Relaxed surfaces of Bi2SO5 (P1)

Miller indices refer to the conventional cell with roughly a = 4.2 Å, b = 4.3 Å, c = 7.2 Å, alpha = 106.4°, beta = 99.8°, gamma = 90.8°. A slab's termination, or an adsorbate's site, needn't be the most stable one. Unless it was free, the lattice is the bulk crystal's, which may come from another functional.

A (10-1) slab (6 Bi, 15 O and 3 S atoms), relaxed in r2SCAN+rVV10 with the first 8 atoms held:
24
Lattice="4.1959 0 0 -1.995 7.0906 0 0 0 25.0311" pbc="T T F"
O -1.209 4.766 11.012
S 1.486 4.793 11.119
O 1.102 3.33 11.46
O 3.57 1.424 12.21
O 1.188 5.511 12.433
Bi 1.664 0.395 12.548
Bi -0.335 3.271 13.339
O 1.44 2.214 14.02
S 1.927 3.087 7.311
O -0.76 2.922 7.367
O 1.552 1.783 8.192
O 1.615 4.214 8.281
O 1.735 6.951 8.663
Bi -0.24 6.029 8.917
Bi -0.32 1.796 9.435
O 1.563 0.481 10.424
O -1.258 6.182 15.124
O 0.971 4.815 15.236
S 1.448 6.307 15.278
O -0.649 2.696 15.843
Bi 1.555 1.761 16.176
O 1.2 6.661 16.752
Bi -0.329 4.475 17.034
O 1.435 3.412 17.558

A (10-1) slab (6 Bi, 15 O and 3 S atoms), relaxed in r2SCAN+rVV10 with the first 8 atoms held:
24
Lattice="4.1959 0 0 -1.995 7.0906 0 0 0 25.0132" pbc="T T F"
Bi -0.209 1.665 11.012
O 1.566 0.608 11.692
O -1.209 4.766 12.465
S 1.486 4.793 12.572
O 1.102 3.33 12.914
O 3.57 1.424 13.664
O 1.188 5.511 13.887
Bi 1.664 0.395 14.002
O 2.69 2.159 7.454
Bi 3.679 0.093 7.743
O -0.224 6.328 8.172
S 1.723 3.003 8.295
O 0.848 1.871 8.956
O 2.453 3.566 9.496
O 1.762 6.86 9.9
Bi -0.292 5.8 10.396
Bi -0.525 3.107 15.141
O 1.578 2.217 15.404
O -0.548 6.652 16.325
O 3.679 1.711 16.757
S 2.448 5.744 17.081
O -1.081 4.415 17.289
Bi 1.511 1.391 17.512
O -1.766 6.512 18.377

A (100) slab (6 Bi, 15 O and 3 S atoms), relaxed in r2SCAN+rVV10 with the first 8 atoms held:
24
Lattice="4.1959 0 0 -1.8693 6.6618 0 0 0 25.3194" pbc="T T F"
Bi -0.205 3.167 11.255
O 1.7 4.206 11.561
O -0.767 6.201 12.025
O 2.987 0.976 12.471
S 1.486 0.938 12.575
O -0.429 3.83 13.499
Bi 1.991 5.086 13.539
O 1.188 0.782 14.064
Bi -0.358 4.392 7.608
O 1.857 0.345 7.887
O 3.277 2.285 8.208
O 1.799 4.848 8.158
S 1.777 1.809 8.261
O -0.311 4.887 9.697
O 1.495 1.811 9.765
Bi 1.752 5.938 9.997
Bi -0.404 2.333 15.44
O 1.572 3.485 15.4
O -1.115 5.605 15.912
O 2.715 0.204 16.558
S 1.233 0.184 16.788
O -0.541 3.251 17.341
Bi 1.871 4.416 17.385
O -0.908 6.341 18.17

A (101) slab (16 Bi, 40 O and 8 S atoms), relaxed in r2SCAN+rVV10 with the first 26 atoms held:
64
Lattice="8.3918 0 0 -1.7437 8.4996 0 0 0 27.0787" pbc="T T F"
O -0.304 2.213 11.33
O 3.892 2.213 11.33
Bi 2.117 3.3 11.96
Bi 6.313 3.3 11.96
Bi 3.991 0.06 12.194
Bi 8.187 0.06 12.194
O 1.243 6.054 12.228
O 5.439 6.054 12.228
S -0.258 5.971 12.301
S 3.938 5.971 12.301
O 1.7 0.83 12.956
O 5.896 0.83 12.956
O -0.556 5.129 13.539
O 3.64 5.129 13.539
O 3.429 2.368 14.309
O 7.625 2.368 14.309
O 2.023 8.08 14.485
O 6.219 8.08 14.485
Bi 1.991 0.668 15.114
Bi 6.187 0.668 15.114
Bi 2.121 5.928 15.349
Bi 6.317 5.928 15.349
O 1.117 3.422 15.382
O 5.313 3.422 15.382
S -0.384 3.339 15.455
S 3.812 3.339 15.455
O 3.184 7.193 7.355
O 5.631 7.278 7.558
O 1.834 0.809 7.969
O -0.43 4.218 8.136
S 4.359 7.898 8.052
O 0.021 6.865 8.247
O 4.144 4.497 8.413
S 0.14 8.182 8.907
Bi 6.496 5.426 8.957
Bi 2.552 5.767 9.003
Bi -0.094 2.367 9.061
Bi 4.019 2.474 9.097
O 4.159 7.312 9.523
O 1.439 8.212 9.641
O 1.883 3.167 9.762
O 6.041 3.15 9.82
O -0.976 8.303 9.894
O -0.629 5.007 11.108
O 3.54 5.004 11.116
O -0.083 6.788 15.954
O 4.102 6.781 15.952
O 7.703 2.377 16.66
O 3.477 2.516 16.669
O 1.561 8.41 17.26
O 2.103 5.584 17.489
O 6.344 5.788 17.495
O 5.501 0.806 17.876
O 0.362 0.281 18.246
Bi -0.087 6.59 18.151
Bi 4.046 6.374 18.339
S 4.08 0.567 18.432
Bi 2.096 3.429 18.521
Bi 6.742 3.047 18.553
O 0.028 4.348 18.781
O 3.701 4.5 19.334
O 2.491 7.893 19.403
S -0.043 1.001 19.554
O 1.146 1.8 20.101

A (20-1) slab (12 Bi, 30 O and 6 S atoms), relaxed in r2SCAN+rVV10 with the first 22 atoms held:
48
Lattice="4.1959 0 0 0.3316 13.1314 0 0 0 26.8155" pbc="T T F"
Bi 1.991 7.308 11.071
O 1.102 1.564 11.33
O 2.987 3.068 11.314
S 1.486 3.064 11.424
O 3.766 6.1 11.418
Bi 1.996 11.572 11.526
O 3.901 12.654 11.499
O 1.188 3.372 12.89
Bi 3.861 0.967 13.113
O 3.303 8.355 13.372
O 0.992 9.859 13.356
O 1.575 6.313 13.541
S 3.686 9.854 13.466
O 1.772 12.89 13.46
Bi 3.865 5.231 13.568
O 3.388 10.163 14.932
Bi 1.866 7.757 15.154
O 0.976 2.013 15.413
O 2.861 3.517 15.398
S 1.36 3.513 15.508
O 3.641 6.549 15.502
O 3.776 13.103 15.583
O 3.352 2.42 7.319
S 1.848 2.525 7.285
O 1.464 1.011 7.591
Bi 1.942 11.281 7.591
O 4.04 12.131 7.617
O 1.495 3.19 8.628
O 1.023 9.423 8.719
Bi 3.893 0.619 8.973
S 3.747 9.365 9.116
O 3.483 7.871 9.309
O 1.866 12.323 9.4
Bi 4.014 4.745 9.622
O 1.71 5.741 9.72
O 3.67 9.94 10.513
Bi 1.838 11.993 15.739
O 1.101 3.781 16.996
Bi 3.813 1.351 17.118
O 3.015 8.867 17.276
O 1.358 0.24 17.448
O 1.457 6.695 17.391
O 0.78 10.254 17.502
Bi 3.675 5.686 17.565
S 3.495 10.318 17.735
Bi 1.792 8.183 19.007
O 3.234 10.233 19.212
O 3.547 7 19.26
